Relaxed crystal structures

Pr2SiN3 (Cmce), relaxed in r2SCAN:
{"group": "Cmce", "cell": {"a": 5.419, "b": 10.864, "c": 11.891}, "sites": [["Pr", "8f", 0, 0.0584, 0.1407], ["Pr", "8f", 0, 0.139, 0.5728], ["Si", "8f", 0, 0.2429, 0.3336], ["N", "8e", 0.25, 0.2751, 0.25], ["N", "8f", 0, 0.0829, 0.363], ["N", "8f", 0, 0.1559, 0.9483]]}
